Relaxed structures from a DFT study of interstitial O inside the layer in free-standing monolayer BiOCl

They can include metastable forms and reference structures, such as a clean host or a free molecule. Learned potentials proposed many of the starting structures, and made any amorphous part.

A slab (Bi50Cl50O51, charge -1, net moment 1 μB), relaxed in r2SCAN+rVV10:
151
Lattice="19.2536 0 0 0 19.2536 0 0 0 21" pbc="T T F"
Cl 0 3.923 7.645
Cl 3.953 3.824 7.678
Cl 7.716 3.834 7.738
Cl 11.538 3.834 7.738
Cl 15.3 3.825 7.678
Cl 3.888 7.736 7.742
Cl 7.711 7.713 7.729
Cl 11.544 7.713 7.729
Cl 15.366 7.736 7.742
Cl 0 7.791 7.707
Cl 3.853 11.565 7.737
Cl 7.704 11.575 7.728
Cl 11.55 11.574 7.728
Cl 15.401 11.564 7.737
Cl 7.695 15.404 7.741
Cl 11.559 15.404 7.741
Cl -0.001 19.175 7.744
Cl 7.705 19.235 7.741
Cl 11.549 19.235 7.741
Cl 0 11.554 7.753
Cl 0 15.424 7.782
Cl 3.826 15.419 7.766
Cl 15.427 15.419 7.766
Cl 3.882 19.196 7.752
Cl 15.372 19.196 7.752
Bi 5.816 1.912 9.141
Bi 9.627 1.919 9.143
Bi 13.438 1.912 9.141
Bi 2.038 1.988 9.11
Bi 17.216 1.988 9.109
Bi 5.763 5.787 9.133
Bi 9.627 5.78 9.132
Bi 13.491 5.787 9.133
Bi 1.93 9.592 9.125
Bi 5.784 9.637 9.123
Bi 9.627 9.638 9.131
Bi 13.47 9.637 9.123
Bi 17.323 9.592 9.125
Bi 1.93 13.474 9.144
Bi 5.774 13.482 9.143
Bi 9.627 13.484 9.138
Bi 13.479 13.482 9.143
Bi 17.324 13.474 9.144
Bi 1.869 5.704 9.198
Bi 17.384 5.704 9.199
Bi 5.773 17.326 9.161
Bi 9.627 17.319 9.153
Bi 13.481 17.326 9.161
Bi 1.908 17.371 9.181
Bi 17.347 17.372 9.181
O 0 2.213 9.987
O 0 5.89 10.346
O 3.906 1.876 10.427
O 7.715 1.917 10.411
O 11.539 1.918 10.411
O 15.348 1.876 10.427
O 2.113 3.826 10.35
O 5.792 3.845 10.38
O 13.461 3.844 10.38
O 17.142 3.825 10.351
O 9.627 3.853 10.396
O 3.894 5.818 10.429
O 7.705 5.784 10.397
O 11.549 5.784 10.398
O 15.36 5.818 10.429
O 1.959 7.713 10.431
O 5.799 7.726 10.395
O 9.627 7.709 10.386
O 13.454 7.726 10.396
O 17.295 7.713 10.431
O 0 9.6 10.393
O 3.873 9.632 10.396
O 7.713 9.644 10.396
O 11.54 9.644 10.396
O 15.38 9.632 10.396
O 1.925 11.539 10.401
O 17.329 11.539 10.401
O 5.782 11.562 10.399
O 9.627 11.568 10.397
O 13.472 11.562 10.399
O 0 13.461 10.414
O 3.846 13.473 10.406
O 7.698 13.485 10.4
O 11.556 13.485 10.4
O 15.407 13.472 10.406
O 1.92 15.392 10.426
O 5.768 15.401 10.418
O 9.627 15.393 10.416
O 13.486 15.401 10.418
O 17.334 15.392 10.427
O 3.838 17.344 10.434
O 7.711 17.309 10.417
O 11.543 17.309 10.417
O 15.416 17.344 10.435
O 5.802 19.232 10.427
O 9.627 19.243 10.403
O 13.452 19.232 10.427
O 1.855 0.052 10.493
O 17.399 0.053 10.492
O 0 17.298 10.468
O 0 1.974 11.382
Bi 0 7.672 11.627
Bi 3.862 0.014 11.701
Bi 15.392 0.014 11.701
Bi 3.87 3.855 11.652
Bi 7.704 3.86 11.666
Bi 11.55 3.86 11.666
Bi 15.383 3.855 11.652
Bi 3.879 7.72 11.656
Bi 7.707 7.708 11.661
Bi 11.546 7.708 11.661
Bi 15.375 7.72 11.656
Bi 0 11.505 11.664
Bi 3.845 11.545 11.664
Bi 15.409 11.545 11.664
Bi 7.7 11.555 11.664
Bi 11.553 11.556 11.664
Bi 0 15.323 11.687
Bi 3.844 15.398 11.679
Bi 7.701 15.398 11.679
Bi 11.553 15.398 11.679
Bi 15.41 15.399 11.678
Bi 7.708 19.245 11.686
Bi 11.546 19.245 11.686
Bi 0 19.067 11.849
Bi 0.001 3.796 12.742
Cl 5.853 1.893 13.072
Cl 9.627 1.935 13.068
Cl 13.401 1.893 13.072
Cl 5.841 5.805 13.077
Cl 9.627 5.779 13.061
Cl 13.412 5.805 13.077
Cl 5.805 9.648 13.071
Cl 9.627 9.641 13.067
Cl 13.449 9.648 13.071
Cl 1.942 9.659 13.075
Cl 17.311 9.659 13.075
Cl 1.926 13.456 13.08
Cl 5.775 13.472 13.076
Cl 9.627 13.477 13.076
Cl 13.478 13.472 13.076
Cl 17.327 13.456 13.081
Cl 5.788 17.32 13.085
Cl 9.627 17.305 13.089
Cl 13.465 17.319 13.085
Cl 1.989 5.788 13.19
Cl 17.264 5.789 13.189
Cl 1.981 17.255 13.15
Cl 17.272 17.255 13.15
Cl 2.215 1.983 13.355
Cl 17.038 1.982 13.355

A slab (Bi50Cl50O51, charge -1, net moment 1 μB), relaxed in rev-vdW-DF2:
151
Lattice="19.3842 0 0 0 19.3842 0 0 0 21" pbc="T T F"
Cl 0 4.057 7.668
Cl 0 19.21 7.666
Cl 7.765 0.005 7.82
Cl 11.62 0.005 7.82
Cl 3.913 3.912 7.777
Cl 7.765 3.872 7.819
Cl 11.619 3.872 7.819
Cl 15.471 3.912 7.777
Cl 0 7.774 7.819
Cl 3.879 7.755 7.812
Cl 7.76 7.752 7.816
Cl 11.625 7.752 7.816
Cl 15.505 7.755 7.812
Cl 0 11.631 7.8
Cl 3.887 11.631 7.798
Cl 7.759 11.631 7.809
Cl 11.626 11.631 7.809
Cl 15.497 11.631 7.798
Cl 0 15.49 7.819
Cl 3.878 15.508 7.812
Cl 7.759 15.51 7.817
Cl 11.626 15.51 7.817
Cl 15.506 15.509 7.812
Cl 3.914 19.352 7.777
Cl 15.47 19.352 7.777
Bi 2.112 1.936 9.088
Bi 17.272 1.936 9.088
Bi 5.881 1.938 9.241
Bi 9.692 1.939 9.243
Bi 13.503 1.938 9.241
Bi 1.922 5.791 9.214
Bi 5.816 5.814 9.239
Bi 9.692 5.816 9.24
Bi 13.569 5.814 9.239
Bi 17.463 5.791 9.214
Bi 1.951 9.69 9.199
Bi 5.822 9.691 9.215
Bi 9.692 9.69 9.225
Bi 13.562 9.691 9.215
Bi 17.434 9.69 9.199
Bi 1.951 13.571 9.199
Bi 5.822 13.57 9.215
Bi 9.692 13.57 9.225
Bi 13.562 13.57 9.215
Bi 17.434 13.571 9.199
Bi 5.816 17.446 9.239
Bi 9.692 17.445 9.24
Bi 13.568 17.446 9.239
Bi 1.922 17.468 9.215
Bi 17.463 17.468 9.215
O 0 1.936 9.786
O 1.906 0.033 10.5
O 5.828 0.002 10.509
O 13.556 0.002 10.509
O 17.479 0.033 10.5
O 3.906 1.938 10.49
O 7.765 1.939 10.523
O 11.619 1.939 10.523
O 15.479 1.938 10.49
O 1.905 3.843 10.5
O 17.479 3.843 10.5
O 5.828 3.875 10.508
O 9.692 3.881 10.518
O 13.557 3.875 10.508
O 0 5.844 10.511
O 3.87 5.809 10.501
O 7.756 5.821 10.516
O 11.628 5.821 10.516
O 15.514 5.809 10.501
O 1.936 7.766 10.493
O 5.817 7.756 10.501
O 9.692 7.758 10.511
O 13.567 7.756 10.501
O 17.448 7.766 10.493
O 0 9.703 10.479
O 3.882 9.695 10.487
O 7.754 9.692 10.502
O 11.631 9.692 10.502
O 15.502 9.695 10.487
O 1.942 11.631 10.485
O 5.82 11.631 10.492
O 9.692 11.63 10.502
O 13.565 11.631 10.492
O 17.442 11.631 10.485
O 0 13.558 10.479
O 3.882 13.567 10.487
O 7.754 13.569 10.502
O 11.631 13.569 10.502
O 15.502 13.567 10.487
O 1.936 15.495 10.494
O 5.817 15.505 10.502
O 9.692 15.503 10.511
O 13.567 15.505 10.502
O 17.448 15.495 10.494
O 0 17.417 10.511
O 7.756 17.44 10.516
O 11.628 17.44 10.516
O 3.87 17.453 10.501
O 15.514 17.453 10.501
O 9.692 19.381 10.518
O 0 1.939 11.214
Bi 3.855 0.016 11.787
Bi 15.53 0.016 11.788
Bi 3.854 3.859 11.787
Bi 7.752 3.889 11.803
Bi 11.633 3.889 11.803
Bi 15.531 3.859 11.787
Bi 0 7.82 11.761
Bi 3.875 7.754 11.763
Bi 7.752 7.76 11.788
Bi 11.632 7.76 11.788
Bi 15.509 7.754 11.763
Bi 0 11.631 11.759
Bi 3.877 11.63 11.763
Bi 7.752 11.63 11.779
Bi 11.633 11.63 11.779
Bi 15.507 11.63 11.763
Bi 0 15.442 11.761
Bi 3.876 15.507 11.764
Bi 7.753 15.5 11.788
Bi 11.632 15.5 11.788
Bi 15.509 15.507 11.764
Bi 7.752 19.372 11.803
Bi 11.632 19.372 11.803
Bi 0 4.051 11.913
Bi 0 19.211 11.912
Cl 5.833 1.939 13.183
Cl 9.692 1.939 13.202
Cl 13.551 1.939 13.183
Cl 5.814 5.817 13.19
Cl 9.692 5.825 13.205
Cl 13.57 5.817 13.19
Cl 1.972 5.852 13.225
Cl 17.413 5.853 13.224
Cl 1.933 9.703 13.183
Cl 5.813 9.697 13.186
Cl 9.692 9.696 13.194
Cl 13.572 9.697 13.186
Cl 17.451 9.703 13.183
Cl 1.933 13.559 13.183
Cl 5.813 13.564 13.187
Cl 9.692 13.565 13.194
Cl 13.572 13.564 13.187
Cl 17.452 13.559 13.183
Cl 1.971 17.411 13.224
Cl 5.814 17.446 13.19
Cl 9.692 17.436 13.205
Cl 13.57 17.446 13.191
Cl 17.413 17.412 13.224
Cl 2.115 1.939 13.333
Cl 17.27 1.939 13.334

A slab (Bi50Cl50O51, charge -2), relaxed in r2SCAN+rVV10:
151
Lattice="19.2536 0 0 0 19.2536 0 0 0 21" pbc="T T F"
Cl 3.936 3.781 7.203
Cl 11.494 3.792 7.211
Cl 15.279 3.807 7.166
Cl 0.032 3.865 7.167
Cl 7.696 7.694 7.235
Cl 11.498 7.726 7.214
Cl 0.021 7.804 7.18
Cl 15.344 7.796 7.18
Cl 0.007 11.57 7.233
Cl 3.865 11.569 7.228
Cl 7.702 11.585 7.224
Cl 11.535 11.598 7.212
Cl 15.389 11.593 7.216
Cl 7.713 15.415 7.248
Cl 7.708 3.809 7.274
Cl 3.889 7.715 7.253
Cl 3.833 15.414 7.26
Cl 11.575 15.436 7.253
Cl 15.43 15.446 7.284
Cl 19.248 15.429 7.281
Cl 3.877 19.198 7.285
Cl 7.721 19.237 7.269
Cl 11.572 19.23 7.278
Cl 15.404 19.195 7.291
Cl 19.246 19.188 7.28
Bi 17.227 1.979 8.648
Bi 13.492 5.768 8.646
Bi 1.932 9.579 8.64
Bi 5.768 9.607 8.649
Bi 9.61 9.63 8.635
Bi 13.455 9.633 8.607
Bi 17.33 9.595 8.622
Bi 17.328 13.471 8.647
Bi 5.791 1.914 8.716
Bi 9.626 1.924 8.69
Bi 2.004 1.971 8.674
Bi 13.442 1.957 8.692
Bi 1.834 5.681 8.724
Bi 17.345 5.749 8.659
Bi 5.736 5.754 8.693
Bi 9.613 5.772 8.658
Bi 1.938 13.459 8.653
Bi 5.781 13.474 8.655
Bi 9.625 13.488 8.651
Bi 13.48 13.486 8.65
Bi 1.933 17.345 8.722
Bi 5.771 17.336 8.702
Bi 9.628 17.33 8.688
Bi 13.492 17.341 8.698
Bi 17.382 17.375 8.731
O 19.22 2.181 9.623
O 13.359 3.858 9.822
O 17.164 3.892 9.774
O 2.1 3.817 9.851
O 9.64 3.847 9.931
O 7.699 5.761 9.932
O 11.529 5.805 9.916
O 15.374 5.884 9.865
O 19.215 5.87 9.852
O 1.949 7.71 9.937
O 5.797 7.706 9.915
O 9.601 7.711 9.89
O 13.421 7.742 9.881
O 17.302 7.734 9.92
O 0.007 9.605 9.89
O 3.869 9.63 9.908
O 7.703 9.642 9.913
O 15.37 9.645 9.862
O 11.52 9.655 9.887
O 1.933 11.538 9.908
O 17.326 11.537 9.898
O 5.786 11.56 9.908
O 9.62 11.574 9.898
O 13.459 11.564 9.891
O 0 13.447 9.907
O 3.857 13.464 9.912
O 7.705 13.489 9.911
O 11.559 13.494 9.91
O 15.404 13.466 9.907
O 1.932 15.368 9.942
O 5.781 15.392 9.94
O 9.643 15.399 9.939
O 13.496 15.408 9.936
O 17.331 15.374 9.941
O 7.717 17.302 9.949
O 1.862 0.023 10.046
O 3.88 1.858 9.99
O 7.718 1.92 9.963
O 11.549 1.886 9.958
O 15.397 1.897 9.998
O 5.763 3.833 9.959
O 3.874 5.797 9.971
O 0.017 17.26 9.996
O 3.843 17.306 9.952
O 11.56 17.33 9.953
O 15.435 17.355 9.988
O 5.823 19.228 9.96
O 9.633 19.235 9.958
O 13.502 19.235 9.999
O 17.424 0.057 10.064
O 0.085 2.026 11.035
Bi -0.001 7.623 11.144
Bi 15.359 7.717 11.13
Bi 3.757 3.856 11.231
Bi 7.691 3.855 11.209
Bi 11.585 3.886 11.172
Bi 3.833 7.68 11.206
Bi 7.693 7.703 11.177
Bi 11.538 7.714 11.166
Bi 3.849 11.528 11.17
Bi 7.698 11.55 11.173
Bi 11.549 11.549 11.16
Bi 15.402 11.527 11.153
Bi 19.251 11.483 11.162
Bi 0.005 15.297 11.202
Bi 3.858 15.381 11.191
Bi 7.705 15.392 11.201
Bi 11.56 15.393 11.195
Bi 15.421 15.368 11.202
Bi 7.701 19.242 11.229
Bi 11.544 19.249 11.227
Bi 15.395 19.224 11.227
Bi 3.842 0.029 11.287
Bi 15.56 3.813 11.275
Bi 0.055 19.035 11.427
Bi 18.353 3.359 12.543
Cl 5.866 1.867 12.623
Cl 9.645 1.912 12.621
Cl 13.521 1.936 12.635
Cl 2.002 5.842 12.574
Cl 5.824 5.8 12.618
Cl 9.618 5.8 12.593
Cl 13.368 5.882 12.596
Cl 1.942 9.66 12.595
Cl 5.812 9.659 12.599
Cl 9.613 9.66 12.59
Cl 13.43 9.676 12.581
Cl 17.302 9.691 12.577
Cl 1.931 13.433 12.606
Cl 17.314 13.437 12.599
Cl 5.792 13.462 12.606
Cl 9.643 13.48 12.603
Cl 13.482 13.471 12.598
Cl 5.821 17.276 12.636
Cl 9.652 17.295 12.635
Cl 13.512 17.317 12.637
Cl 1.984 17.199 12.698
Cl 17.322 17.166 12.674
Cl 17.169 6.024 12.777
Cl 2.312 1.688 12.928
Cl 17.805 1.178 13.834

A slab (Bi50Cl50O51, charge -2), relaxed in rev-vdW-DF2:
151
Lattice="19.3842 0 0 0 19.3842 0 0 0 21" pbc="T T F"
Cl 3.974 3.807 7.182
Cl 11.566 3.822 7.192
Cl 15.385 3.83 7.166
Cl 0.032 3.898 7.152
Cl 7.75 7.749 7.218
Cl 3.914 7.771 7.238
Cl 11.582 7.777 7.2
Cl 15.452 7.841 7.179
Cl 0.013 7.855 7.178
Cl 0.003 11.647 7.222
Cl 3.887 11.647 7.214
Cl 7.754 11.66 7.208
Cl 11.617 11.673 7.198
Cl 15.494 11.669 7.205
Cl 3.859 15.513 7.244
Cl 7.764 15.514 7.23
Cl 11.654 15.536 7.235
Cl 7.774 19.366 7.248
Cl 7.763 3.838 7.256
Cl 19.375 15.533 7.267
Cl 15.534 15.55 7.268
Cl 3.906 19.326 7.264
Cl 15.504 19.328 7.276
Cl 19.372 19.314 7.265
Cl 11.648 19.359 7.258
Bi 9.677 5.811 8.648
Bi 13.581 5.811 8.644
Bi 1.945 9.645 8.639
Bi 5.806 9.673 8.643
Bi 9.676 9.695 8.629
Bi 13.549 9.697 8.605
Bi 17.45 9.654 8.625
Bi 1.948 13.551 8.648
Bi 5.818 13.564 8.647
Bi 9.691 13.577 8.643
Bi 13.573 13.575 8.644
Bi 17.446 13.56 8.642
Bi 5.834 1.927 8.704
Bi 9.69 1.935 8.678
Bi 2.03 1.979 8.661
Bi 13.529 1.966 8.682
Bi 17.34 1.988 8.654
Bi 1.851 5.722 8.727
Bi 5.775 5.795 8.686
Bi 17.47 5.774 8.679
Bi 9.693 17.443 8.678
Bi 1.942 17.465 8.716
Bi 5.81 17.451 8.691
Bi 13.583 17.454 8.688
Bi 17.498 17.491 8.724
O 19.361 2.207 9.614
O 13.443 3.881 9.83
O 17.298 3.906 9.827
O 2.119 3.839 9.857
O 9.704 3.874 9.935
O 7.751 5.801 9.938
O 11.606 5.845 9.924
O 15.478 5.909 9.894
O 19.353 5.896 9.888
O 5.837 7.759 9.923
O 9.666 7.763 9.899
O 13.515 7.79 9.895
O 17.421 7.78 9.944
O 0.006 9.668 9.908
O 3.894 9.696 9.918
O 7.756 9.708 9.92
O 11.601 9.718 9.897
O 15.476 9.708 9.879
O 1.944 11.617 9.919
O 5.824 11.637 9.917
O 13.552 11.641 9.902
O 17.444 11.615 9.91
O 9.686 11.65 9.907
O -0.001 13.539 9.918
O 3.881 13.555 9.92
O 7.756 13.578 9.917
O 11.637 13.583 9.917
O 15.508 13.558 9.918
O 5.819 15.495 9.946
O 9.707 15.5 9.944
O 13.587 15.511 9.944
O 17.447 15.481 9.95
O 1.879 0.024 10.049
O 3.913 1.869 9.993
O 7.772 1.933 9.968
O 11.622 1.897 9.966
O 15.487 1.91 10.012
O 5.803 3.859 9.965
O 3.899 5.839 9.979
O 1.962 7.762 9.953
O 1.943 15.475 9.951
O 0.014 17.38 10.006
O 3.87 17.424 9.959
O 7.769 17.416 9.954
O 11.635 17.443 9.958
O 15.537 17.47 9.993
O 5.863 19.357 9.964
O 9.696 19.363 9.96
O 13.586 19.363 10.003
O 17.535 0.062 10.076
O 0.088 2.046 11.036
Bi 7.741 3.88 11.231
Bi 11.652 3.909 11.193
Bi 0.003 7.677 11.18
Bi 3.862 7.732 11.236
Bi 7.745 7.754 11.2
Bi 11.614 7.766 11.192
Bi 15.463 7.77 11.165
Bi 3.874 11.606 11.194
Bi 7.75 11.627 11.196
Bi 11.627 11.627 11.184
Bi 15.508 11.605 11.181
Bi 19.381 11.564 11.19
Bi 0.004 15.405 11.227
Bi 3.883 15.486 11.213
Bi 7.756 15.495 11.222
Bi 11.637 15.496 11.217
Bi 15.524 15.472 11.226
Bi 7.754 19.371 11.248
Bi 11.617 19.376 11.247
Bi 3.872 0.024 11.306
Bi 15.616 3.843 11.301
Bi 3.786 3.876 11.254
Bi 15.491 19.352 11.25
Bi 0.053 19.173 11.454
Bi 18.452 3.428 12.517
Cl 5.87 5.841 12.649
Cl 9.681 5.839 12.625
Cl 2.043 5.901 12.625
Cl 13.451 5.919 12.636
Cl 1.957 9.732 12.632
Cl 5.853 9.726 12.633
Cl 9.68 9.725 12.623
Cl 13.522 9.743 12.617
Cl 17.417 9.765 12.616
Cl 1.943 13.528 12.639
Cl 17.431 13.534 12.634
Cl 5.83 13.554 12.637
Cl 9.708 13.57 12.634
Cl 13.573 13.565 12.631
Cl 5.92 1.881 12.653
Cl 9.709 1.923 12.651
Cl 13.604 1.944 12.674
Cl 1.995 17.32 12.73
Cl 17.441 17.292 12.705
Cl 5.862 17.394 12.666
Cl 9.715 17.41 12.664
Cl 13.598 17.433 12.67
Cl 17.283 6.09 12.843
Cl 2.352 1.715 12.947
Cl 17.968 1.215 13.848
